Relaxed structures from a DFT study of atomic O adsorbed on Rh(211) precovered with 1.7 hfac per nm²

They can include metastable forms and reference structures, such as a clean host or a free molecule. Learned potentials proposed many of the starting structures, and made any amorphous part.

A slab (C15F18H3O7Rh120), relaxed in rev-vdW-DF2 with the first 60 atoms held:
163
Lattice="13.4753 0 0 -2.6951 13.2031 0 0 0 27.5" pbc="T T F"
Rh 6.738 0 6
Rh -0.27 1.32 6
Rh 6.199 2.641 6
Rh -0.808 3.961 6
Rh 5.66 5.281 6
Rh -1.347 6.601 6
Rh 5.121 7.922 6
Rh -1.887 9.242 6
Rh 4.582 10.562 6
Rh -2.426 11.883 6
Rh 2.156 0.44 6.778
Rh 8.624 1.76 6.778
Rh 1.617 3.081 6.778
Rh 8.085 4.401 6.778
Rh 1.078 5.721 6.778
Rh 7.546 7.042 6.778
Rh 0.539 8.362 6.778
Rh 7.007 9.682 6.778
Rh 0 11.002 6.778
Rh 6.468 12.323 6.778
Rh 11.05 0.88 7.556
Rh 4.043 2.2 7.556
Rh 10.511 3.521 7.556
Rh 3.504 4.841 7.556
Rh 9.972 6.161 7.556
Rh 2.965 7.482 7.556
Rh 9.433 8.802 7.556
Rh 2.426 10.122 7.556
Rh 8.894 11.443 7.556
Rh 1.887 12.763 7.556
Rh 0 0 8.334
Rh 6.468 1.32 8.334
Rh -0.539 2.641 8.334
Rh 5.929 3.961 8.334
Rh -1.078 5.281 8.334
Rh 5.39 6.601 8.334
Rh -1.617 7.922 8.334
Rh 4.851 9.242 8.334
Rh -2.156 10.562 8.334
Rh 4.312 11.883 8.334
Rh 8.894 0.44 9.112
Rh 1.887 1.76 9.112
Rh 8.355 3.081 9.112
Rh 1.347 4.401 9.112
Rh 7.816 5.721 9.112
Rh 0.808 7.042 9.112
Rh 7.277 8.362 9.112
Rh 0.27 9.682 9.112
Rh 6.738 11.002 9.112
Rh -0.269 12.323 9.112
Rh 4.312 0.88 9.89
Rh 10.78 2.2 9.89
Rh 3.773 3.521 9.89
Rh 10.241 4.841 9.89
Rh 3.234 6.161 9.89
Rh 9.702 7.482 9.89
Rh 2.695 8.802 9.89
Rh 9.163 10.122 9.89
Rh 2.156 11.443 9.89
Rh 8.624 12.763 9.89
Rh 13.187 1.317 10.646
Rh 6.172 2.634 10.643
Rh 5.64 5.282 10.647
Rh 11.579 9.242 10.648
Rh 4.022 13.195 10.648
Rh 12.648 3.958 10.652
Rh 12.103 6.598 10.655
Rh 5.104 7.924 10.655
Rh 4.554 10.557 10.665
Rh 11.03 11.875 10.655
Rh 2.128 0.43 11.415
Rh 8.596 1.756 11.397
Rh 1.603 3.074 11.387
Rh 8.058 4.395 11.396
Rh 1.054 5.721 11.396
Rh 7.531 7.045 11.409
Rh 0.516 8.359 11.403
Rh 6.986 9.675 11.421
Rh -0.023 11.005 11.425
Rh 6.447 12.317 11.388
Rh 11.051 0.888 12.18
Rh 4.049 2.203 12.219
Rh 10.516 3.514 12.206
Rh 3.509 4.845 12.178
Rh 9.965 6.142 12.222
Rh 2.967 7.484 12.219
Rh 9.449 8.804 12.158
Rh 8.893 11.452 12.22
Rh 1.885 12.746 12.196
Rh 2.432 10.105 12.252
Rh 13.469 0.006 13.004
Rh 6.478 1.32 13.009
Rh -0.522 2.64 13.01
Rh 5.918 3.959 13
Rh -1.069 5.274 13.027
Rh 5.412 6.612 13.011
Rh 11.839 7.913 13.028
Rh 4.869 9.249 13.038
Rh 11.313 10.559 13.026
Rh 4.312 11.885 13.025
Rh 8.864 0.434 13.681
Rh 1.9 1.787 13.688
Rh 8.319 3.082 13.688
Rh 1.317 4.39 13.678
Rh 7.793 5.683 13.681
Rh 0.764 7.037 13.691
Rh 0.238 9.644 13.688
Rh 6.722 11.051 13.692
Rh -0.296 12.336 13.746
Rh 7.224 8.357 13.764
Rh 4.322 0.882 14.443
Rh 10.73 2.178 14.459
Rh 3.731 3.533 14.466
Rh 10.222 4.843 14.464
Rh 3.203 6.136 14.466
Rh 9.7 7.434 14.469
Rh 2.655 8.77 14.479
Rh 9.145 10.163 14.475
Rh 2.094 11.424 14.518
Rh 8.601 12.766 14.486
O 8.416 8.59 15.394
O -0.803 12.182 15.805
O 11.707 0.278 16.323
C 11.507 1.592 16.336
O 4.245 4.196 16.284
C 4.055 5.508 16.312
O 4.523 0.509 16.391
F 6.427 5.782 16.379
C 2.231 12.455 16.446
F 0.401 1.834 16.5
C 10.123 2.076 16.516
O 10.009 4.502 16.516
C 2.681 6.013 16.516
C 1.331 11.31 16.55
C -0.105 11.432 16.528
F 12.704 3.673 16.637
F 5.223 7.59 16.65
O 2.528 8.423 16.556
F 4.513 13.152 16.575
H 9.443 1.26 16.786
H 1.998 5.208 16.819
C 12.706 2.351 16.93
C 5.268 6.259 16.884
C 9.678 3.373 16.96
F 4.101 11.046 17.012
C 2.345 7.303 17.081
F -0.7 9.207 17.097
H 1.72 10.451 17.102
C 3.608 12.301 17.116
F 11.261 10.75 17.428
F 7.397 2.99 17.456
C -0.901 10.502 17.477
C 8.565 3.371 18.037
F 5.311 6.085 18.227
F 12.683 2.239 18.282
F 0.394 6.75 18.309
F 3.515 12.596 18.434
C 1.635 7.278 18.454
F 8.397 4.582 18.579
F -0.482 10.632 18.752
F 8.844 2.489 19.022
F 1.524 8.504 18.982
F 2.317 6.498 19.32

A slab (C15F18H3O7Rh120), relaxed in rev-vdW-DF2 with the first 60 atoms held:
163
Lattice="13.4753 0 0 -2.6951 13.2031 0 0 0 27.5" pbc="T T F"
Rh 6.738 0 6
Rh -0.27 1.32 6
Rh 6.199 2.641 6
Rh -0.808 3.961 6
Rh 5.66 5.281 6
Rh -1.347 6.601 6
Rh 5.121 7.922 6
Rh -1.887 9.242 6
Rh 4.582 10.562 6
Rh -2.426 11.883 6
Rh 2.156 0.44 6.778
Rh 8.624 1.76 6.778
Rh 1.617 3.081 6.778
Rh 8.085 4.401 6.778
Rh 1.078 5.721 6.778
Rh 7.546 7.042 6.778
Rh 0.539 8.362 6.778
Rh 7.007 9.682 6.778
Rh 0 11.002 6.778
Rh 6.468 12.323 6.778
Rh 11.05 0.88 7.556
Rh 4.043 2.2 7.556
Rh 10.511 3.521 7.556
Rh 3.504 4.841 7.556
Rh 9.972 6.161 7.556
Rh 2.965 7.482 7.556
Rh 9.433 8.802 7.556
Rh 2.426 10.122 7.556
Rh 8.894 11.443 7.556
Rh 1.887 12.763 7.556
Rh 0 0 8.334
Rh 6.468 1.32 8.334
Rh -0.539 2.641 8.334
Rh 5.929 3.961 8.334
Rh -1.078 5.281 8.334
Rh 5.39 6.601 8.334
Rh -1.617 7.922 8.334
Rh 4.851 9.242 8.334
Rh -2.156 10.562 8.334
Rh 4.312 11.883 8.334
Rh 8.894 0.44 9.112
Rh 1.887 1.76 9.112
Rh 8.355 3.081 9.112
Rh 1.347 4.401 9.112
Rh 7.816 5.721 9.112
Rh 0.808 7.042 9.112
Rh 7.277 8.362 9.112
Rh 0.27 9.682 9.112
Rh 6.738 11.002 9.112
Rh -0.269 12.323 9.112
Rh 4.312 0.88 9.89
Rh 10.78 2.2 9.89
Rh 3.773 3.521 9.89
Rh 10.241 4.841 9.89
Rh 3.234 6.161 9.89
Rh 9.702 7.482 9.89
Rh 2.695 8.802 9.89
Rh 9.163 10.122 9.89
Rh 2.156 11.443 9.89
Rh 8.624 12.763 9.89
Rh 13.187 1.317 10.646
Rh 6.172 2.634 10.643
Rh 5.64 5.282 10.647
Rh 11.579 9.242 10.648
Rh 4.022 13.195 10.648
Rh 12.648 3.958 10.652
Rh 12.102 6.598 10.655
Rh 5.104 7.924 10.655
Rh 4.554 10.557 10.665
Rh 11.03 11.875 10.655
Rh 2.128 0.429 11.415
Rh 8.596 1.755 11.397
Rh 1.603 3.074 11.387
Rh 8.058 4.395 11.396
Rh 1.054 5.721 11.396
Rh 7.531 7.045 11.409
Rh 0.516 8.359 11.402
Rh 6.986 9.674 11.421
Rh -0.023 11.005 11.425
Rh 6.447 12.317 11.387
Rh 11.051 0.888 12.18
Rh 4.049 2.203 12.22
Rh 10.516 3.514 12.206
Rh 3.509 4.845 12.178
Rh 9.965 6.142 12.222
Rh 2.967 7.484 12.219
Rh 9.449 8.804 12.158
Rh 8.893 11.452 12.22
Rh 1.884 12.746 12.197
Rh 2.432 10.105 12.252
Rh 13.469 0.006 13.004
Rh 6.478 1.32 13.01
Rh -0.522 2.64 13.01
Rh 5.918 3.959 13
Rh -1.069 5.274 13.027
Rh 5.412 6.612 13.011
Rh 11.838 7.912 13.028
Rh 4.868 9.249 13.038
Rh 11.313 10.559 13.026
Rh 4.312 11.885 13.026
Rh 8.864 0.433 13.681
Rh 1.9 1.786 13.688
Rh 8.318 3.082 13.688
Rh 1.317 4.39 13.678
Rh 7.794 5.683 13.681
Rh 0.764 7.037 13.69
Rh 0.238 9.643 13.687
Rh 6.722 11.051 13.692
Rh -0.297 12.336 13.746
Rh 7.224 8.357 13.764
Rh 4.322 0.882 14.444
Rh 10.729 2.177 14.459
Rh 3.731 3.533 14.466
Rh 10.221 4.843 14.465
Rh 3.203 6.136 14.466
Rh 9.7 7.434 14.469
Rh 2.654 8.77 14.479
Rh 9.145 10.163 14.475
Rh 2.092 11.423 14.518
Rh 8.601 12.765 14.486
O 8.416 8.589 15.394
O -0.809 12.178 15.803
O 11.706 0.278 16.323
C 11.505 1.591 16.336
O 4.241 4.196 16.285
C 4.051 5.508 16.314
O 4.516 0.507 16.392
F 6.423 5.786 16.377
C 2.225 12.453 16.447
F 0.399 1.835 16.5
C 10.121 2.073 16.516
O 10.006 4.499 16.516
C 2.678 6.013 16.515
C 1.325 11.307 16.548
C -0.111 11.431 16.528
F 12.701 3.673 16.637
O 2.524 8.423 16.556
F 4.507 13.15 16.578
F 5.217 7.591 16.656
H 9.442 1.256 16.784
H 1.994 5.208 16.817
C 12.704 2.35 16.931
C 5.264 6.259 16.886
C 9.67 3.37 16.954
F 4.095 11.044 17.015
C 2.341 7.302 17.08
F -0.711 9.21 17.107
H 1.714 10.448 17.101
C 3.602 12.3 17.119
F 7.381 2.996 17.418
F 11.256 10.758 17.439
C -0.907 10.506 17.483
C 8.543 3.366 18.017
F 5.309 6.08 18.228
F 12.681 2.239 18.282
F 0.39 6.75 18.308
F 3.507 12.594 18.436
C 1.631 7.277 18.454
F 8.375 4.573 18.566
F -0.481 10.638 18.756
F 8.803 2.475 19
F 1.521 8.503 18.982
F 2.313 6.495 19.318

A slab (C15F18H3O7Rh120), relaxed in rev-vdW-DF2 with the first 60 atoms held:
163
Lattice="13.4753 0 0 -2.6951 13.2031 0 0 0 27.5" pbc="T T F"
Rh 6.738 0 6
Rh -0.27 1.32 6
Rh 6.199 2.641 6
Rh -0.808 3.961 6
Rh 5.66 5.281 6
Rh -1.347 6.601 6
Rh 5.121 7.922 6
Rh -1.887 9.242 6
Rh 4.582 10.562 6
Rh -2.426 11.883 6
Rh 2.156 0.44 6.778
Rh 8.624 1.76 6.778
Rh 1.617 3.081 6.778
Rh 8.085 4.401 6.778
Rh 1.078 5.721 6.778
Rh 7.546 7.042 6.778
Rh 0.539 8.362 6.778
Rh 7.007 9.682 6.778
Rh 0 11.002 6.778
Rh 6.468 12.323 6.778
Rh 11.05 0.88 7.556
Rh 4.043 2.2 7.556
Rh 10.511 3.521 7.556
Rh 3.504 4.841 7.556
Rh 9.972 6.161 7.556
Rh 2.965 7.482 7.556
Rh 9.433 8.802 7.556
Rh 2.426 10.122 7.556
Rh 8.894 11.443 7.556
Rh 1.887 12.763 7.556
Rh 0 0 8.334
Rh 6.468 1.32 8.334
Rh -0.539 2.641 8.334
Rh 5.929 3.961 8.334
Rh -1.078 5.281 8.334
Rh 5.39 6.601 8.334
Rh -1.617 7.922 8.334
Rh 4.851 9.242 8.334
Rh -2.156 10.562 8.334
Rh 4.312 11.883 8.334
Rh 8.894 0.44 9.112
Rh 1.887 1.76 9.112
Rh 8.355 3.081 9.112
Rh 1.347 4.401 9.112
Rh 7.816 5.721 9.112
Rh 0.808 7.042 9.112
Rh 7.277 8.362 9.112
Rh 0.27 9.682 9.112
Rh 6.738 11.002 9.112
Rh -0.269 12.323 9.112
Rh 4.312 0.88 9.89
Rh 10.78 2.2 9.89
Rh 3.773 3.521 9.89
Rh 10.241 4.841 9.89
Rh 3.234 6.161 9.89
Rh 9.702 7.482 9.89
Rh 2.695 8.802 9.89
Rh 9.163 10.122 9.89
Rh 2.156 11.443 9.89
Rh 8.624 12.763 9.89
Rh 13.187 1.316 10.647
Rh 6.176 2.635 10.646
Rh 5.641 5.28 10.645
Rh 12.1 6.593 10.65
Rh 12.647 3.957 10.653
Rh 5.1 7.923 10.655
Rh 11.57 9.241 10.653
Rh 4.554 10.559 10.662
Rh 11.026 11.879 10.651
Rh 4.025 13.195 10.653
Rh 2.131 0.429 11.418
Rh 8.599 1.756 11.402
Rh 1.602 3.073 11.387
Rh 8.06 4.396 11.405
Rh 1.054 5.719 11.396
Rh 7.53 7.038 11.392
Rh 0.51 8.358 11.405
Rh 6.982 9.682 11.402
Rh -0.027 11.003 11.428
Rh 6.449 12.316 11.396
Rh 11.052 0.883 12.183
Rh 4.051 2.204 12.22
Rh 10.516 3.519 12.209
Rh 3.509 4.843 12.176
Rh 9.972 6.147 12.23
Rh 2.967 7.486 12.217
Rh 9.434 8.8 12.174
Rh 8.901 11.451 12.226
Rh 1.885 12.749 12.195
Rh 2.431 10.107 12.251
Rh -0.002 0.009 13.004
Rh 6.48 1.321 13.015
Rh -0.523 2.639 13.01
Rh 5.925 3.969 13.004
Rh -1.066 5.273 13.026
Rh 5.408 6.606 13.006
Rh 11.838 7.906 13.007
Rh 4.862 9.257 13.034
Rh 11.312 10.567 13.007
Rh 4.321 11.879 13.026
Rh 8.865 0.425 13.684
Rh 1.902 1.787 13.69
Rh 8.318 3.088 13.69
Rh 1.318 4.388 13.679
Rh 7.818 5.743 13.698
Rh 0.764 7.037 13.691
Rh 7.232 8.356 13.676
Rh 0.24 9.644 13.689
Rh 6.771 11.006 13.708
Rh -0.295 12.334 13.751
Rh 4.326 0.882 14.442
Rh 10.728 2.174 14.459
Rh 3.734 3.533 14.466
Rh 10.219 4.846 14.466
Rh 3.2 6.135 14.461
Rh 9.687 7.441 14.528
Rh 2.651 8.77 14.477
Rh 9.14 10.154 14.536
Rh 2.092 11.424 14.517
Rh 8.599 12.759 14.486
O 9.657 8.845 15.767
O -0.808 12.169 15.802
O 11.715 0.275 16.321
C 11.511 1.587 16.334
O 4.236 4.201 16.286
C 4.04 5.512 16.312
O 4.558 0.509 16.387
F 6.411 5.784 16.41
C 2.251 12.45 16.439
F 0.405 1.833 16.495
C 10.127 2.069 16.517
O 10.009 4.495 16.516
C 2.663 6.01 16.509
C 1.333 11.314 16.538
F 12.706 3.671 16.629
F 5.21 7.599 16.631
O 2.507 8.42 16.552
C -0.102 11.482 16.571
F 4.541 13.117 16.573
H 9.448 1.252 16.788
H 1.983 5.201 16.807
C 12.71 2.35 16.926
C 5.246 6.271 16.89
C 9.676 3.365 16.956
F 4.102 11.017 17.008
C 2.313 7.297 17.068
H 1.713 10.458 17.102
C 3.624 12.278 17.112
F -0.833 9.363 17.306
F 7.391 2.98 17.428
C -0.88 10.681 17.644
F -2.157 11.057 17.715
C 8.552 3.361 18.023
F 5.267 6.121 18.236
F 0.31 6.787 18.223
F 12.689 2.241 18.277
C 1.563 7.267 18.419
F 3.531 12.574 18.429
F 8.379 4.569 18.566
F -0.313 10.822 18.86
F 8.821 2.476 19.008
F 1.478 8.486 18.97
F 2.189 6.446 19.288

A slab (C15F18H3O6Rh120), relaxed in rev-vdW-DF2 with the first 60 atoms held:
162
Lattice="13.4753 0 0 -2.6951 13.2031 0 0 0 27.5" pbc="T T F"
Rh 6.738 0 6
Rh -0.27 1.32 6
Rh 6.199 2.641 6
Rh -0.808 3.961 6
Rh 5.66 5.281 6
Rh -1.347 6.601 6
Rh 5.121 7.922 6
Rh -1.887 9.242 6
Rh 4.582 10.562 6
Rh -2.426 11.883 6
Rh 2.156 0.44 6.778
Rh 8.624 1.76 6.778
Rh 1.617 3.081 6.778
Rh 8.085 4.401 6.778
Rh 1.078 5.721 6.778
Rh 7.546 7.042 6.778
Rh 0.539 8.362 6.778
Rh 7.007 9.682 6.778
Rh 0 11.002 6.778
Rh 6.468 12.323 6.778
Rh 11.05 0.88 7.556
Rh 4.043 2.2 7.556
Rh 10.511 3.521 7.556
Rh 3.504 4.841 7.556
Rh 9.972 6.161 7.556
Rh 2.965 7.482 7.556
Rh 9.433 8.802 7.556
Rh 2.426 10.122 7.556
Rh 8.894 11.443 7.556
Rh 1.887 12.763 7.556
Rh 0 0 8.334
Rh 6.468 1.32 8.334
Rh -0.539 2.641 8.334
Rh 5.929 3.961 8.334
Rh -1.078 5.281 8.334
Rh 5.39 6.601 8.334
Rh -1.617 7.922 8.334
Rh 4.851 9.242 8.334
Rh -2.156 10.562 8.334
Rh 4.312 11.883 8.334
Rh 8.894 0.44 9.112
Rh 1.887 1.76 9.112
Rh 8.355 3.081 9.112
Rh 1.347 4.401 9.112
Rh 7.816 5.721 9.112
Rh 0.808 7.042 9.112
Rh 7.277 8.362 9.112
Rh 0.27 9.682 9.112
Rh 6.738 11.002 9.112
Rh -0.269 12.323 9.112
Rh 4.312 0.88 9.89
Rh 10.78 2.2 9.89
Rh 3.773 3.521 9.89
Rh 10.241 4.841 9.89
Rh 3.234 6.161 9.89
Rh 9.702 7.482 9.89
Rh 2.695 8.802 9.89
Rh 9.163 10.122 9.89
Rh 2.156 11.443 9.89
Rh 8.624 12.763 9.89
Rh 13.189 1.317 10.646
Rh 6.173 2.634 10.646
Rh 5.639 5.281 10.646
Rh 11.57 9.241 10.649
Rh 12.649 3.959 10.652
Rh 12.102 6.598 10.653
Rh 5.1 7.923 10.654
Rh 4.553 10.557 10.663
Rh 11.031 11.875 10.653
Rh 4.022 13.195 10.653
Rh 2.13 0.431 11.415
Rh 8.595 1.755 11.401
Rh 1.604 3.074 11.387
Rh 8.055 4.391 11.4
Rh 1.054 5.72 11.395
Rh 7.528 7.036 11.387
Rh 0.512 8.358 11.401
Rh 6.98 9.683 11.398
Rh -0.023 11.003 11.424
Rh 6.443 12.319 11.392
Rh 11.05 0.888 12.178
Rh 4.05 2.203 12.22
Rh 10.516 3.514 12.206
Rh 3.507 4.843 12.178
Rh 9.973 6.129 12.214
Rh 2.968 7.485 12.219
Rh 9.433 8.801 12.183
Rh 8.894 11.469 12.212
Rh 1.885 12.747 12.196
Rh 2.429 10.107 12.251
Rh 13.471 0.01 13.005
Rh 6.479 1.32 13.015
Rh -0.523 2.64 13.011
Rh 5.924 3.969 13.005
Rh -1.068 5.273 13.028
Rh 5.406 6.613 13.006
Rh 11.842 7.915 13.023
Rh 4.864 9.247 13.033
Rh -2.156 10.563 13.022
Rh 4.321 11.877 13.032
Rh 8.864 0.422 13.683
Rh 1.9 1.787 13.689
Rh 8.315 3.091 13.689
Rh 1.317 4.39 13.679
Rh 7.802 5.727 13.691
Rh 0.762 7.035 13.691
Rh 7.266 8.363 13.688
Rh 0.236 9.642 13.688
Rh 6.749 11.013 13.703
Rh -0.297 12.338 13.745
Rh 4.321 0.881 14.444
Rh 9.643 7.489 14.418
Rh 9.125 10.091 14.422
Rh 10.725 2.175 14.458
Rh 3.733 3.533 14.465
Rh 10.214 4.845 14.464
Rh 3.2 6.135 14.464
Rh 2.65 8.769 14.478
Rh 2.091 11.423 14.517
Rh 8.592 12.761 14.489
O -0.81 12.181 15.802
O 11.698 0.278 16.321
C 11.497 1.593 16.335
O 4.238 4.197 16.287
C 4.044 5.508 16.313
O 4.519 0.504 16.392
F 6.416 5.777 16.404
C 2.225 12.45 16.446
F 0.391 1.839 16.501
C 10.113 2.075 16.516
O 9.992 4.502 16.51
C 2.669 6.011 16.513
C 1.322 11.305 16.547
C -0.114 11.432 16.527
F 12.689 3.675 16.645
F 5.218 7.592 16.639
O 2.518 8.421 16.556
F 4.508 13.141 16.58
H 9.434 1.258 16.788
H 1.987 5.205 16.815
C 12.695 2.351 16.933
C 5.253 6.262 16.89
C 9.662 3.372 16.954
F 4.091 11.036 17.016
C 2.33 7.299 17.076
F -0.717 9.212 17.105
H 1.708 10.444 17.098
C 3.6 12.292 17.119
F 7.378 2.997 17.438
F 11.251 10.761 17.433
C -0.912 10.508 17.481
C 8.544 3.369 18.026
F 5.281 6.106 18.236
F 12.672 2.234 18.284
F 0.366 6.752 18.286
C 1.609 7.272 18.444
F 3.505 12.587 18.437
F 8.381 4.578 18.574
F -0.491 10.64 18.755
F 8.814 2.481 19.008
F 1.5 8.497 18.976
F 2.279 6.484 19.312
